Relaxed structures: Fm-3m CoSi2(110) on P-31m Ta2N(10-10)

4 cells of CoSi2(110) on 3 of Ta2N(10-10), with [001] along [1-210]; the film is strained by −0.5% and −1.6% in the plane and +0.9% along its normal. The learned potential PET-MAD placed the film on the substrate, for up to three pairs of terminations. DFT then relaxed up to 6 Å on each side of the interface, with the rest of the substrate held and the rest of the film rigid, and the same atoms of each slab alone.

The interface (28 Co, 27 N, 56 Si and 54 Ta atoms), relaxed in r2SCAN+rVV10:
165
Lattice="0 5.2791 0 -14.7696 0 0 0 0 40.32" pbc="T T F"
N -12.31 2.641 7.338
N -7.387 2.641 7.338
N -2.464 2.641 7.338
Ta -11.28 0.927 7.492
Ta -6.357 0.927 7.492
Ta -1.434 0.927 7.492
Ta -13.346 4.347 7.484
Ta -8.423 4.347 7.484
Ta -3.5 4.347 7.484
N -9.847 0.001 8.797
N -4.923 0.001 8.797
N 0 0.001 8.797
Ta -13.561 1.736 8.867
Ta -8.638 1.736 8.867
Ta -3.715 1.736 8.867
Ta -11.055 3.539 8.864
Ta -6.132 3.539 8.864
Ta -1.209 3.539 8.864
Ta -11.064 0.862 10.396
Ta -6.141 0.862 10.396
Ta -1.218 0.862 10.396
N -12.307 2.643 10.39
N -7.384 2.643 10.39
N -2.461 2.643 10.39
Ta -13.561 4.417 10.396
Ta -8.638 4.417 10.396
Ta -3.715 4.417 10.396
Ta -13.549 1.767 11.924
Ta -8.626 1.767 11.924
Ta -3.703 1.767 11.924
Ta -11.067 3.51 11.922
Ta -6.143 3.51 11.922
Ta -1.22 3.51 11.922
N -12.308 5.278 11.92
N -7.385 5.278 11.92
N -2.461 5.278 11.92
Ta -11.059 0.88 13.445
Ta -6.136 0.88 13.445
Ta -1.213 0.88 13.445
N -9.846 2.64 13.445
N -4.923 2.64 13.445
N 0 2.64 13.445
Ta -13.557 4.399 13.445
Ta -8.634 4.399 13.445
Ta -3.71 4.399 13.445
N -2.465 0.004 14.962
Ta -13.546 1.758 14.957
Ta -8.636 1.764 14.979
Ta -3.707 1.77 14.962
Ta -11.064 3.517 14.966
Ta -6.151 3.511 14.967
Ta -1.219 3.515 14.959
N -12.302 5.278 14.975
N -7.391 5.277 14.976
Ta -11.051 0.864 16.514
Ta -6.141 0.868 16.494
Ta -1.221 0.875 16.487
N -12.303 2.636 16.486
N -7.398 2.633 16.507
N -2.466 2.65 16.484
Ta -13.564 4.403 16.488
Ta -8.642 4.405 16.514
Ta -3.718 4.422 16.482
Ta -13.611 1.767 17.995
Ta -3.745 1.796 18.013
Ta -11.028 3.481 18.036
Ta -6.092 3.507 18.009
Ta -1.217 3.535 18
N -4.921 0.01 18.079
Ta -8.653 1.756 18.052
N -9.863 5.275 18.137
N -0.016 5.276 18.08
N -12.344 2.614 19.31
Ta -11.279 0.853 19.533
Ta -6.289 0.885 19.471
Ta -1.393 0.945 19.468
N -7.304 2.649 19.465
N -2.511 2.671 19.467
Ta -13.465 4.341 19.491
Ta -8.433 4.37 19.485
Ta -3.519 4.436 19.453
Si -8.599 1.048 21.427
Si -1.047 4.381 21.417
Co -6.759 2.665 21.458
Co -2.908 2.743 21.469
Si -4.778 1.346 21.595
Co -10.273 2.662 21.626
Co -14.031 2.895 21.707
Si -4.868 4.04 21.659
Si -12.065 4.176 21.733
Si -12.214 1.489 21.878
Si -1.028 1.538 21.931
Si -8.535 3.962 21.977
Co -4.804 0.086 23.495
Si -6.651 1.455 23.498
Si -2.976 1.463 23.502
Si -6.627 3.997 23.528
Si -2.947 4.006 23.486
Co -12.165 0.111 23.645
Co -8.482 0.114 23.61
Co -1.115 0.082 23.582
Si -14.017 1.458 23.618
Si -10.303 1.453 23.587
Si -10.354 4.021 23.606
Si -14.021 4.072 23.612
Si -4.804 1.373 25.423
Co -6.623 2.743 25.436
Co -2.968 2.727 25.428
Si -4.785 4.097 25.436
Si -12.173 1.415 25.5
Si -8.475 1.408 25.472
Si -1.123 1.388 25.47
Co -14.038 2.737 25.483
Co -10.328 2.747 25.48
Si -12.187 4.074 25.493
Si -8.474 4.086 25.485
Si -1.124 4.075 25.462
Co -12.181 0.1 27.36
Co -8.489 0.1 27.36
Co -4.796 0.1 27.36
Co -1.104 0.1 27.36
Si -14.027 1.439 27.36
Si -10.335 1.439 27.36
Si -6.643 1.439 27.36
Si -2.95 1.439 27.36
Si -14.027 4.041 27.36
Si -10.335 4.041 27.36
Si -6.642 4.041 27.36
Si -2.95 4.041 27.36
Si -12.181 1.408 29.222
Si -8.488 1.408 29.222
Si -4.796 1.408 29.222
Si -1.103 1.408 29.222
Si -12.181 4.076 29.223
Si -8.489 4.076 29.223
Si -4.796 4.076 29.223
Si -1.104 4.076 29.223
Co -14.029 2.741 29.266
Co -10.336 2.741 29.266
Co -6.644 2.741 29.266
Co -2.952 2.741 29.266
Co -12.182 0.103 31.092
Co -8.489 0.103 31.092
Co -4.797 0.103 31.092
Co -1.104 0.103 31.092
Si -14.027 1.452 31.157
Si -10.335 1.452 31.157
Si -6.642 1.452 31.157
Si -2.95 1.452 31.157
Si -14.027 4.035 31.156
Si -10.334 4.035 31.156
Si -6.642 4.035 31.156
Si -2.949 4.035 31.156
Si -12.184 1.413 32.961
Si -8.492 1.413 32.961
Si -4.799 1.413 32.961
Si -1.107 1.413 32.961
Co -14.032 2.744 33.026
Co -10.339 2.744 33.026
Co -6.647 2.744 33.026
Co -2.954 2.744 33.026
Si -12.184 4.073 32.959
Si -8.491 4.073 32.959
Si -4.799 4.073 32.959
Si -1.107 4.073 32.959

The strained slab of Fm-3m CoSi2(110) alone (28 Co and 56 Si atoms), relaxed in r2SCAN+rVV10:
84
Lattice="0 5.2791 0 -14.7696 0 0 0 0 25.6" pbc="T T F"
Co -14.05 2.737 7.088
Co -10.358 2.737 7.088
Co -6.665 2.737 7.088
Co -2.973 2.737 7.088
Si -12.204 1.359 7.153
Si -8.512 1.359 7.153
Si -4.819 1.359 7.153
Si -1.127 1.359 7.153
Si -12.204 4.115 7.153
Si -8.512 4.115 7.153
Si -4.819 4.115 7.153
Si -1.127 4.115 7.153
Si -14.05 1.451 8.979
Si -10.358 1.451 8.979
Si -6.665 1.451 8.979
Si -2.973 1.451 8.979
Si -14.05 4.023 8.979
Si -10.358 4.023 8.979
Si -6.665 4.023 8.979
Si -2.973 4.023 8.979
Co -12.204 0.097 9.06
Co -8.511 0.097 9.06
Co -4.819 0.097 9.06
Co -1.127 0.097 9.06
Si -12.204 1.402 10.913
Si -8.511 1.402 10.913
Si -4.819 1.402 10.913
Si -1.126 1.402 10.913
Co -14.05 2.736 10.898
Co -10.357 2.736 10.898
Co -6.665 2.736 10.898
Co -2.973 2.736 10.898
Si -12.204 4.072 10.913
Si -8.511 4.072 10.913
Si -4.819 4.072 10.913
Si -1.126 4.072 10.913
Co -12.204 0.097 12.8
Co -8.511 0.097 12.8
Co -4.819 0.097 12.8
Co -1.126 0.097 12.8
Si -14.05 1.435 12.8
Si -10.357 1.435 12.8
Si -6.665 1.435 12.8
Si -2.973 1.435 12.8
Si -14.05 4.037 12.8
Si -10.357 4.037 12.8
Si -6.665 4.037 12.8
Si -2.972 4.037 12.8
Si -12.203 1.404 14.662
Si -8.511 1.404 14.662
Si -4.818 1.404 14.662
Si -1.126 1.404 14.662
Co -14.051 2.737 14.706
Co -10.359 2.737 14.706
Co -6.667 2.737 14.706
Co -2.974 2.737 14.706
Si -12.203 4.072 14.663
Si -8.511 4.072 14.663
Si -4.819 4.072 14.663
Si -1.126 4.072 14.663
Co -12.204 0.099 16.532
Co -8.512 0.099 16.532
Co -4.819 0.099 16.532
Co -1.127 0.099 16.532
Si -14.049 1.448 16.597
Si -10.357 1.448 16.597
Si -6.665 1.448 16.597
Si -2.972 1.448 16.597
Si -14.049 4.031 16.596
Si -10.357 4.031 16.596
Si -6.664 4.031 16.596
Si -2.972 4.031 16.596
Si -12.206 1.409 18.401
Si -8.514 1.409 18.401
Si -4.822 1.409 18.401
Si -1.129 1.409 18.401
Si -12.206 4.069 18.399
Si -8.514 4.069 18.399
Si -4.821 4.069 18.399
Si -1.129 4.069 18.399
Co -14.054 2.74 18.466
Co -10.362 2.74 18.466
Co -6.669 2.74 18.466
Co -2.977 2.74 18.466
